Relaxed structures from a DFT study of As on Si's site next to In on Si's site in Si (Fd-3m)

They can include metastable forms and reference structures, such as a clean host or a free molecule. Learned potentials proposed many of the starting structures, and made any amorphous part.

A periodic cell (AsInSi254), relaxed in HSE06:
256
Lattice="-10.8781 10.8781 10.8781 10.8781 -10.8781 10.8781 10.8781 10.8781 -10.8781" pbc="T T T"
Si 9.518 9.518 -9.518
Si 10.877 8.158 -8.159
Si 8.158 10.878 -8.16
Si 8.144 8.158 -5.454
Si 5.438 5.441 -5.44
Si 13.596 8.157 -5.439
Si 5.44 10.878 -5.438
Si 5.44 16.283 -5.406
Si 4.083 4.097 -4.061
Si 6.797 6.799 -4.082
Si 12.235 6.794 -4.084
Si 4.08 9.519 -4.079
Si 9.497 9.517 -4.103
Si 6.801 12.236 -4.075
Si 4.081 14.934 -4.058
Si 10.845 8.158 -2.753
Si 5.438 2.718 -2.718
Si 16.316 2.721 -2.718
Si 2.717 5.449 -2.709
Si 8.154 5.436 -2.723
Si 13.598 5.41 -2.748
Si 5.438 8.159 -2.72
Si 2.719 10.877 -2.72
Si 8.161 10.875 -2.719
Si 5.44 13.582 -2.705
Si 2.723 16.318 -2.722
Si 4.079 1.36 -1.357
Si 14.957 1.361 -1.36
Si 20.393 1.36 -1.356
Si 1.36 4.083 -1.356
Si 6.797 4.077 -1.36
Si 12.235 4.075 -1.364
Si 4.08 6.804 -1.354
Si 9.515 6.794 -1.365
Si 14.94 6.767 -1.392
Si 1.359 9.519 -1.36
Si 6.798 9.518 -1.36
Si 12.204 9.502 -1.404
Si 4.078 12.229 -1.352
Si 1.362 14.961 -1.362
Si 6.799 14.955 -1.358
Si 13.478 8.053 -0.105
Si 0 0 0.002
Si 10.877 0 -0.001
Si 16.316 0.002 0.001
Si 2.719 2.72 0.002
Si 8.144 2.704 -0.001
Si 13.596 2.72 -0.002
Si -0.002 5.44 0.001
Si 5.438 5.438 0
Si 10.845 5.405 -0.001
Si 2.717 8.16 0.001
Si 8.156 8.154 -0.005
Si 0 10.879 -0.002
Si 5.439 10.873 0.003
Si 10.879 10.86 -0.004
Si 2.719 13.598 -0.001
Si 8.157 13.597 0.001
Si 0.015 16.332 -0.001
Si 12.204 6.755 1.343
Si 4.081 -1.361 1.361
Si 9.518 -1.359 1.359
Si 14.959 -1.359 1.358
Si 1.368 1.352 1.36
Si 6.791 1.351 1.361
Si 12.238 1.36 1.358
Si 17.677 1.361 1.36
Si -1.34 4.059 1.361
Si 4.08 4.079 1.36
Si 9.497 4.056 1.358
Si 14.959 4.077 1.358
Si 1.359 6.798 1.36
Si 6.798 6.798 1.359
Si -1.358 9.517 1.358
Si 4.078 9.517 1.358
Si 9.509 9.518 1.359
Si 1.359 12.238 1.358
Si 6.796 12.239 1.36
Si -1.337 14.979 1.358
Si 4.078 14.958 1.359
Si 1.368 17.685 1.361
Si 5.438 -2.718 2.721
Si 10.878 -2.718 2.719
Si 2.724 -0.004 2.721
Si 8.158 -0.001 2.72
Si 13.602 0.002 2.715
Si 0.013 2.707 2.72
Si 5.439 2.72 2.719
Si 10.878 2.718 2.718
Si 16.319 2.72 2.721
Si -2.691 5.41 2.719
Si 2.719 5.439 2.718
Si 8.161 5.44 2.716
Si 13.601 5.439 2.716
Si 0 8.157 2.721
Si 5.439 8.162 2.715
Si 10.878 8.154 2.701
Si 2.718 10.874 2.715
Si 8.153 10.879 2.72
Si 0.001 13.598 2.718
Si 5.437 13.598 2.719
Si 2.72 16.317 2.72
Si 4.079 -4.08 4.08
Si 9.515 -4.075 4.079
Si 14.958 -4.077 4.08
Si 1.36 -1.362 4.08
Si 6.799 -1.359 4.08
Si 12.246 -1.359 4.071
Si 17.669 -1.358 4.071
Si -1.357 1.357 4.079
Si 4.081 1.36 4.08
Si 9.521 1.359 4.077
Si 14.959 1.36 4.079
Si -4.075 4.075 4.082
Si 1.362 4.077 4.079
Si 6.801 4.083 4.077
Si 12.241 4.079 4.076
Si -1.355 6.794 4.082
Si 4.078 6.807 4.071
Si 9.522 6.802 4.08
Si 14.974 6.754 4.113
Si -4.035 9.501 4.113
Si 1.359 9.517 4.079
Si 6.796 9.518 4.08
Si 12.18 9.507 4.137
Si -1.36 12.234 4.076
Si 4.079 12.23 4.071
Si 9.505 12.242 4.083
Si 1.36 14.955 4.077
Si -1.364 17.675 4.077
Si 5.438 -5.438 5.441
Si 10.873 -5.432 5.444
Si 8.157 -2.718 5.441
Si 13.598 -2.718 5.439
Si 0 -0.001 5.438
Si 5.441 0.001 5.439
Si 10.891 0 5.426
Si -2.717 2.715 5.441
Si 2.721 2.72 5.438
Si 8.161 2.721 5.434
Si 13.599 2.718 5.439
Si 0.004 5.436 5.441
Si 10.881 5.439 5.436
Si 5.44 5.454 5.424
Si 2.719 8.158 5.44
Si 8.157 8.16 5.438
Si -5.435 10.86 5.438
Si 0.001 10.877 5.439
Si 5.437 10.878 5.439
Si -2.719 13.594 5.436
Si 2.719 13.585 5.426
Si -0.002 16.315 5.435
Si -2.686 8.158 5.472
Si 10.845 10.891 5.472
Si 9.514 -6.795 6.803
Si 6.794 -4.075 6.804
Si 12.238 -4.075 6.802
Si 4.08 -1.361 6.797
Si 9.538 -1.359 6.779
Si 1.363 1.356 6.799
Si 6.803 1.363 6.794
Si 12.24 1.359 6.796
Si -1.358 4.077 6.8
Si 4.081 4.101 6.775
Si 9.52 4.081 6.797
Si -4.074 6.794 6.802
Si 1.362 6.797 6.803
Si 6.798 6.801 6.797
Si 12.237 6.802 6.795
Si -6.798 9.518 6.808
Si -1.337 9.517 6.82
Si 4.078 9.518 6.799
Si 9.5 9.515 6.817
Si -4.083 12.239 6.795
Si 1.36 12.235 6.796
Si 6.795 12.238 6.802
Si 4.078 14.938 6.779
Si -1.361 14.955 6.797
Si 8.187 -0.001 8.13
Si 5.44 2.752 8.124
Si 10.872 -8.153 8.166
Si 8.154 -5.435 8.163
Si 5.434 -2.715 8.166
Si 10.876 -2.718 8.16
Si 2.723 -0.003 8.158
Si 0.003 2.716 8.158
Si 10.883 2.721 8.156
Si -2.717 5.436 8.163
Si 2.723 5.437 8.159
Si 8.162 5.443 8.155
Si -5.434 8.154 8.161
Si 0.015 8.158 8.173
Si 5.439 8.159 8.158
Si 10.879 8.16 8.16
Si -8.159 10.879 8.164
Si -2.72 10.875 8.156
Si 2.72 10.879 8.159
Si 8.148 10.88 8.169
Si -0.002 13.593 8.156
Si 6.794 -6.794 9.523
Si 9.513 -4.075 9.523
Si 6.831 -1.343 9.486
Si -1.356 1.361 9.522
Si 4.096 1.394 9.474
Si 9.523 1.363 9.514
Si 1.359 4.076 9.522
Si 6.804 4.083 9.513
Si -6.798 6.798 9.519
Si -1.358 6.799 9.52
Si 4.08 6.799 9.518
Si 9.52 6.801 9.519
Si -9.519 9.518 9.521
Si -4.079 9.518 9.518
Si 1.368 9.52 9.526
Si 6.793 9.517 9.524
Si -1.364 12.236 9.516
Si 5.544 0.12 10.773
Si 8.157 -8.157 10.879
Si 5.434 -5.431 10.883
Si 8.151 -2.715 10.883
Si 2.738 2.719 10.874
Si 8.193 2.752 10.877
Si -5.439 5.438 10.879
Si 0.001 5.441 10.879
Si 5.444 5.441 10.873
Si -8.154 8.162 10.878
Si -2.719 8.159 10.879
Si 2.724 8.159 10.881
Si 8.159 8.159 10.878
Si -5.442 10.873 10.878
In 4.152 -1.432 12.165
Si 1.303 1.417 12.227
Si 6.843 1.394 12.221
Si -1.378 4.097 12.234
Si 4.08 4.089 12.237
Si -4.085 6.804 12.237
Si 1.359 6.802 12.238
Si 6.799 6.799 12.237
Si 6.831 -4.112 12.255
Si 8.159 -0.003 13.594
Si 5.443 2.719 13.579
Si -0.033 2.752 13.611
Si -2.73 5.449 13.599
Si 2.719 5.445 13.598
Si 8.158 5.437 13.594
Si 5.436 8.159 13.593
Si 5.544 -2.825 13.718
As 2.639 0.08 13.678
Si 4.09 1.417 15.014
Si -4.084 4.083 14.958
Si 1.356 4.093 14.961
Si 6.795 4.076 14.958
Si 2.738 -2.724 16.317
Si -2.727 2.725 16.323
Si 2.706 2.752 16.35
Si 1.356 1.363 17.691

A periodic cell (AsInSi254), relaxed in DD-r2SCAN (8.5% exact exchange):
256
Lattice="-10.8755 10.8755 10.8755 10.8755 -10.8755 10.8755 10.8755 10.8755 -10.8755" pbc="T T T"
Si 9.515 9.516 -9.515
Si 10.874 8.157 -8.156
Si 8.155 10.876 -8.157
Si 12.234 9.515 -6.796
Si 8.141 8.156 -5.452
Si 13.592 8.155 -5.437
Si 5.437 10.876 -5.436
Si 10.874 10.874 -5.438
Si 8.158 13.59 -5.435
Si 5.438 16.28 -5.405
Si 4.081 4.096 -4.06
Si 6.794 6.798 -4.08
Si 12.231 6.793 -4.082
Si 4.078 9.517 -4.078
Si 9.494 9.515 -4.1
Si 6.798 12.233 -4.074
Si 4.079 14.932 -4.057
Si 10.842 8.156 -2.751
Si 5.436 2.718 -2.716
Si 16.311 2.721 -2.717
Si 2.716 5.448 -2.708
Si 8.151 5.435 -2.721
Si 13.594 5.41 -2.746
Si 5.436 8.157 -2.719
Si 2.718 10.875 -2.718
Si 8.158 10.873 -2.717
Si 5.438 13.58 -2.704
Si 2.721 16.315 -2.72
Si 4.077 1.361 -1.356
Si 14.953 1.361 -1.359
Si 20.387 1.36 -1.355
Si 1.358 4.082 -1.355
Si 6.794 4.077 -1.359
Si 12.231 4.074 -1.363
Si 4.078 6.803 -1.353
Si 9.512 6.792 -1.364
Si 14.936 6.766 -1.39
Si 1.358 9.517 -1.359
Si 6.796 9.516 -1.359
Si 12.201 9.5 -1.402
Si 4.076 12.227 -1.351
Si 1.361 14.958 -1.361
Si 6.796 14.952 -1.357
Si 13.475 8.053 -0.103
Si -0.001 0 0.002
Si 10.874 0 0
Si 16.311 0.002 0.002
Si 2.718 2.72 0.002
Si 8.141 2.704 0
Si 13.592 2.719 -0.001
Si -0.003 5.439 0.002
Si 5.436 5.438 0.001
Si 10.842 5.405 0
Si 2.716 8.158 0.002
Si 8.154 8.152 -0.004
Si -0.001 10.877 -0.001
Si 5.436 10.871 0.004
Si 10.875 10.858 -0.003
Si 2.718 13.596 0
Si 8.154 13.594 0.002
Si 0.014 16.328 0
Si 12.201 6.754 1.343
Si 4.079 -1.36 1.361
Si 9.515 -1.358 1.36
Si 14.954 -1.358 1.359
Si 1.366 1.352 1.361
Si 6.788 1.352 1.361
Si 12.234 1.36 1.358
Si 17.672 1.361 1.36
Si -1.341 4.059 1.361
Si 4.078 4.079 1.361
Si 9.494 4.056 1.358
Si 14.954 4.077 1.359
Si 1.358 6.797 1.36
Si 6.796 6.797 1.359
Si -1.358 9.515 1.359
Si 4.076 9.515 1.359
Si 9.506 9.516 1.36
Si 1.358 12.235 1.358
Si 6.793 12.236 1.36
Si -1.338 14.975 1.358
Si 4.077 14.954 1.36
Si 1.367 17.681 1.361
Si 5.435 -2.717 2.721
Si 10.874 -2.717 2.72
Si 2.722 -0.004 2.721
Si 8.155 -0.001 2.72
Si 13.598 0.002 2.715
Si 0.011 2.707 2.72
Si 5.437 2.72 2.72
Si 10.874 2.718 2.718
Si 16.314 2.719 2.721
Si -2.692 5.41 2.719
Si 2.718 5.438 2.719
Si 8.158 5.439 2.716
Si 13.596 5.438 2.717
Si -0.001 8.155 2.721
Si 5.436 8.16 2.715
Si 10.875 8.153 2.702
Si 2.716 10.872 2.715
Si 8.15 10.877 2.72
Si 0 13.595 2.718
Si 5.435 13.595 2.72
Si 2.719 16.314 2.72
Si 4.077 -4.078 4.08
Si 9.512 -4.074 4.079
Si 14.953 -4.075 4.08
Si 6.797 -1.359 4.08
Si 12.242 -1.358 4.071
Si 17.664 -1.358 4.071
Si -1.358 1.357 4.079
Si 4.079 1.36 4.079
Si 9.518 1.359 4.077
Si 14.955 1.36 4.079
Si -4.075 4.074 4.082
Si 1.361 4.076 4.079
Si 6.798 4.083 4.077
Si 12.238 4.079 4.075
Si -1.356 6.793 4.082
Si 4.076 6.806 4.071
Si 9.519 6.801 4.08
Si 14.97 6.754 4.112
Si -4.036 9.5 4.112
Si 1.358 9.515 4.079
Si 6.793 9.516 4.08
Si 12.178 9.506 4.135
Si -1.36 12.232 4.075
Si 4.077 12.227 4.071
Si 9.502 12.239 4.083
Si 1.359 14.952 4.077
Si -1.364 17.671 4.077
Si 5.436 -5.436 5.44
Si 10.869 -5.43 5.444
Si 16.311 -5.436 5.438
Si 8.155 -2.717 5.44
Si 13.593 -2.717 5.439
Si 5.438 0.002 5.439
Si 10.887 0.001 5.426
Si 2.719 2.72 5.437
Si 8.158 2.721 5.434
Si 13.595 2.718 5.439
Si 0.004 5.436 5.44
Si 10.878 5.438 5.435
Si 5.438 5.453 5.424
Si 2.718 8.157 5.439
Si 8.154 8.158 5.438
Si -5.435 10.858 5.438
Si 0 10.874 5.439
Si 5.435 10.876 5.439
Si -2.72 13.592 5.435
Si 2.718 13.582 5.426
Si 8.148 13.6 5.444
Si -0.003 16.311 5.434
Si -2.687 8.156 5.471
Si 10.842 10.889 5.471
Si 9.511 -6.793 6.802
Si 6.792 -4.073 6.803
Si 12.234 -4.074 6.801
Si 4.079 -1.36 6.796
Si 9.534 -1.358 6.779
Si 1.362 1.356 6.798
Si 6.801 1.363 6.793
Si 12.236 1.359 6.795
Si -1.358 4.077 6.799
Si 4.079 4.1 6.775
Si 9.517 4.08 6.796
Si -4.074 6.793 6.801
Si 1.361 6.796 6.802
Si 6.796 6.799 6.796
Si 12.233 6.801 6.794
Si -6.798 9.516 6.807
Si -1.338 9.515 6.819
Si 4.077 9.516 6.798
Si 9.497 9.513 6.816
Si -4.083 12.236 6.794
Si 1.359 12.233 6.795
Si 6.792 12.236 6.801
Si 4.076 14.935 6.779
Si -1.362 14.952 6.796
Si 8.184 0 8.129
Si 5.438 2.752 8.124
Si 10.869 -8.151 8.165
Si 8.151 -5.433 8.162
Si 5.432 -2.714 8.165
Si 10.873 -2.717 8.158
Si 2.721 -0.003 8.157
Si 0.002 2.716 8.157
Si 10.879 2.721 8.155
Si -2.717 5.435 8.162
Si 2.721 5.436 8.158
Si 8.159 5.442 8.154
Si -5.434 8.152 8.159
Si 0.014 8.156 8.172
Si 5.437 8.158 8.157
Si 10.875 8.158 8.159
Si -8.158 10.877 8.163
Si -2.721 10.873 8.155
Si 2.719 10.876 8.158
Si 8.146 10.878 8.167
Si -0.003 13.59 8.155
Si 6.792 -6.792 9.521
Si 9.51 -4.073 9.521
Si 6.828 -1.342 9.485
Si -1.357 1.361 9.52
Si 4.094 1.393 9.474
Si 9.52 1.363 9.512
Si 1.358 4.075 9.52
Si 6.801 4.082 9.512
Si -6.798 6.797 9.517
Si -1.358 6.798 9.519
Si 4.078 6.798 9.516
Si 9.517 6.799 9.517
Si -9.518 9.516 9.52
Si -4.079 9.516 9.517
Si 1.367 9.518 9.525
Si 6.791 9.515 9.522
Si -1.364 12.233 9.515
Si 5.541 0.119 10.772
Si 8.155 -8.154 10.877
Si 5.432 -5.43 10.881
Si 8.148 -2.714 10.881
Si 2.736 2.719 10.872
Si 8.189 2.752 10.875
Si -5.439 5.438 10.877
Si 0 5.44 10.877
Si 5.442 5.44 10.871
Si -8.153 8.16 10.877
Si -2.719 8.157 10.877
Si 2.722 8.158 10.879
Si 8.156 8.158 10.876
Si -5.442 10.871 10.877
In 4.151 -1.432 12.162
Si 1.302 1.416 12.225
Si 6.839 1.393 12.219
Si -1.378 4.096 12.232
Si 4.078 4.088 12.235
Si -4.085 6.803 12.235
Si 1.358 6.8 12.236
Si 6.797 6.798 12.235
Si 6.828 -4.109 12.253
Si 8.156 -0.003 13.592
Si 5.441 2.719 13.577
Si -0.033 2.751 13.608
Si -2.73 5.448 13.597
Si 2.717 5.444 13.596
Si 8.155 5.436 13.592
Si 5.434 8.158 13.591
Si 5.541 -2.822 13.714
As 2.639 0.079 13.674
Si 4.088 1.416 15.011
Si -4.083 4.082 14.955
Si 1.355 4.092 14.958
Si 6.793 4.075 14.955
Si 2.736 -2.722 16.313
Si 2.705 2.751 16.346
Si 1.355 1.364 17.687

A periodic cell (AsInSi254), relaxed in r2SCAN:
256
Lattice="-10.8885 10.8885 10.8885 10.8885 -10.8885 10.8885 10.8885 10.8885 -10.8885" pbc="T T T"
Si 9.526 9.528 -9.526
Si 10.887 8.166 -8.166
Si 8.165 10.889 -8.167
Si 12.249 9.526 -6.804
Si 8.151 8.166 -5.459
Si 13.608 8.165 -5.443
Si 5.444 10.889 -5.443
Si 10.887 10.887 -5.445
Si 8.168 13.607 -5.442
Si 5.444 16.3 -5.411
Si 4.086 4.102 -4.065
Si 6.803 6.806 -4.085
Si 12.245 6.801 -4.087
Si 4.082 9.529 -4.082
Si 9.505 9.526 -4.105
Si 6.806 12.248 -4.079
Si 4.084 14.949 -4.061
Si 10.855 8.166 -2.755
Si 5.442 2.722 -2.72
Si 16.33 2.724 -2.72
Si 8.161 5.442 -2.725
Si 13.611 5.416 -2.75
Si 2.719 5.455 -2.711
Si 5.443 8.167 -2.722
Si 2.721 10.888 -2.721
Si 8.167 10.886 -2.721
Si 5.444 13.596 -2.707
Si 2.724 16.334 -2.724
Si 4.082 1.362 -1.358
Si 14.97 1.362 -1.361
Si 20.412 1.362 -1.356
Si 1.36 4.087 -1.356
Si 6.803 4.081 -1.36
Si 12.245 4.079 -1.365
Si 4.083 6.811 -1.355
Si 9.523 6.801 -1.366
Si 14.954 6.774 -1.392
Si 1.359 9.528 -1.361
Si 6.804 9.527 -1.361
Si 12.215 9.511 -1.404
Si 4.081 12.242 -1.352
Si 1.362 14.976 -1.362
Si 6.804 14.97 -1.359
Si 13.49 8.062 -0.105
Si -0.001 0 0.002
Si 10.887 0 0
Si 16.33 0.002 0.002
Si 2.721 2.723 0.002
Si 8.151 2.708 0
Si 13.608 2.723 -0.001
Si -0.003 5.446 0.002
Si 5.443 5.444 0.001
Si 10.855 5.411 0
Si 2.719 8.168 0.002
Si 8.163 8.162 -0.004
Si -0.001 10.89 -0.001
Si 5.443 10.884 0.004
Si 10.888 10.871 -0.003
Si 2.721 13.612 0
Si 8.164 13.61 0.002
Si 0.014 16.348 0
Si 12.215 6.762 1.345
Si 4.084 -1.362 1.363
Si 9.526 -1.36 1.361
Si 14.972 -1.359 1.36
Si 1.368 1.353 1.362
Si 6.796 1.353 1.363
Si 12.249 1.362 1.36
Si 17.693 1.362 1.362
Si -1.342 4.064 1.363
Si 4.083 4.084 1.362
Si 9.505 4.061 1.36
Si 14.972 4.082 1.361
Si 1.359 6.805 1.362
Si 6.804 6.805 1.361
Si -1.36 9.527 1.361
Si 4.081 9.526 1.36
Si 9.517 9.527 1.361
Si 1.36 12.25 1.36
Si 6.802 12.251 1.362
Si -1.339 14.993 1.36
Si 4.081 14.972 1.361
Si 1.368 17.702 1.363
Si 5.442 -2.72 2.725
Si 10.887 -2.72 2.723
Si 2.725 -0.004 2.724
Si 8.165 -0.001 2.723
Si 13.614 0.002 2.718
Si 0.012 2.71 2.723
Si 5.444 2.723 2.723
Si 10.887 2.721 2.721
Si 16.333 2.723 2.724
Si -2.695 5.416 2.722
Si 2.721 5.445 2.722
Si 8.167 5.445 2.719
Si 13.613 5.445 2.72
Si -0.001 8.165 2.724
Si 5.443 8.17 2.718
Si 10.888 8.163 2.705
Si 2.72 10.885 2.718
Si 8.16 10.89 2.723
Si 0 13.612 2.721
Si 5.442 13.611 2.723
Si 2.722 16.333 2.723
Si 4.082 -4.083 4.085
Si 9.523 -4.079 4.084
Si 14.971 -4.08 4.085
Si 6.805 -1.36 4.085
Si 12.257 -1.36 4.076
Si 17.685 -1.359 4.075
Si -1.359 1.359 4.083
Si 4.084 1.362 4.084
Si 9.529 1.361 4.081
Si 14.972 1.362 4.084
Si -4.08 4.079 4.087
Si 1.362 4.081 4.083
Si 6.806 4.088 4.082
Si 12.252 4.084 4.08
Si -1.357 6.801 4.087
Si 4.081 6.814 4.075
Si 9.53 6.809 4.085
Si 14.987 6.762 4.118
Si -4.041 9.511 4.118
Si 1.36 9.526 4.084
Si 6.802 9.528 4.085
Si 12.191 9.516 4.141
Si -1.362 12.246 4.08
Si 4.082 12.242 4.076
Si 9.513 12.254 4.087
Si 1.361 14.97 4.081
Si -1.366 17.692 4.082
Si 5.442 -5.443 5.447
Si 16.331 -5.442 5.444
Si 8.164 -2.72 5.447
Si 13.61 -2.72 5.445
Si 5.445 0.002 5.445
Si 10.9 0.001 5.432
Si 2.723 2.723 5.444
Si 8.168 2.725 5.44
Si 13.611 2.721 5.445
Si 0.004 5.442 5.447
Si 10.891 5.444 5.442
Si 5.444 5.459 5.43
Si 2.721 8.166 5.446
Si 8.164 8.168 5.444
Si -5.441 10.871 5.445
Si 0 10.887 5.445
Si 5.442 10.889 5.445
Si -2.723 13.608 5.442
Si 2.721 13.598 5.432
Si -0.003 16.331 5.44
Si 10.882 -5.437 5.45
Si -2.69 8.166 5.477
Si 10.855 10.902 5.477
Si 8.158 13.616 5.45
Si 9.522 -6.801 6.81
Si 6.8 -4.078 6.811
Si 12.248 -4.079 6.809
Si 4.083 -1.362 6.804
Si 9.546 -1.36 6.786
Si 1.364 1.358 6.806
Si 6.809 1.365 6.801
Si 12.251 1.361 6.803
Si -1.36 4.082 6.807
Si 4.084 4.105 6.783
Si 9.528 4.085 6.804
Si -4.079 6.801 6.809
Si 1.362 6.804 6.81
Si 6.804 6.808 6.804
Si 12.247 6.809 6.803
Si -6.806 9.527 6.815
Si -1.339 9.526 6.827
Si 4.081 9.528 6.806
Si 9.509 9.524 6.824
Si 1.361 12.248 6.803
Si -4.087 12.251 6.803
Si 6.8 12.25 6.809
Si -1.363 14.97 6.804
Si 4.081 14.953 6.786
Si 8.194 -0.001 8.139
Si 5.444 2.755 8.134
Si 10.882 -8.16 8.174
Si 8.161 -5.44 8.171
Si 5.439 -2.717 8.174
Si 10.886 -2.72 8.168
Si 2.724 -0.003 8.167
Si 0.002 2.719 8.167
Si 10.892 2.725 8.164
Si -2.72 5.442 8.171
Si 2.724 5.443 8.168
Si 8.168 5.449 8.164
Si -5.44 8.162 8.169
Si 0.014 8.166 8.181
Si 5.443 8.167 8.166
Si 10.888 8.168 8.169
Si -8.168 10.89 8.173
Si -2.724 10.886 8.165
Si 2.722 10.889 8.167
Si 8.155 10.891 8.177
Si -0.003 13.607 8.164
Si 6.8 -6.8 9.533
Si 9.522 -4.078 9.533
Si 6.836 -1.344 9.496
Si -1.359 1.363 9.531
Si 4.099 1.395 9.485
Si 9.531 1.365 9.524
Si 1.359 4.08 9.531
Si 6.809 4.087 9.523
Si -6.806 6.805 9.528
Si -1.36 6.806 9.53
Si 4.083 6.806 9.528
Si 9.529 6.808 9.528
Si -9.529 9.528 9.531
Si -4.084 9.527 9.528
Si 1.368 9.529 9.536
Si 6.799 9.527 9.534
Si -1.366 12.248 9.526
Si 5.548 0.12 10.784
Si 8.164 -8.164 10.89
Si 5.439 -5.436 10.894
Si 8.158 -2.717 10.894
Si 2.739 2.722 10.885
Si 8.199 2.755 10.889
Si -5.445 5.444 10.89
Si 0 5.446 10.89
Si 5.448 5.447 10.884
Si -8.163 8.17 10.89
Si -2.722 8.167 10.89
Si 2.726 8.167 10.892
Si 8.166 8.167 10.889
Si -5.448 10.884 10.89
In 4.158 -1.436 12.175
Si 1.303 1.419 12.239
Si 6.848 1.395 12.234
Si -1.38 4.101 12.247
Si 4.083 4.093 12.25
Si -4.09 6.811 12.249
Si 6.805 6.806 12.25
Si 6.836 -4.114 12.267
Si 1.359 6.809 12.25
Si 8.166 -0.003 13.608
Si 5.447 2.722 13.594
Si -0.033 2.755 13.624
Si 8.165 5.443 13.608
Si -2.733 5.455 13.613
Si 2.721 5.45 13.612
Si 5.44 8.167 13.607
Si 5.548 -2.827 13.731
As 2.644 0.078 13.689
Si 4.094 1.419 15.029
Si -4.088 4.087 14.972
Si 1.356 4.097 14.976
Si 6.801 4.08 14.973
Si 2.739 -2.726 16.333
Si 2.708 2.755 16.366
Si 1.356 1.365 17.708
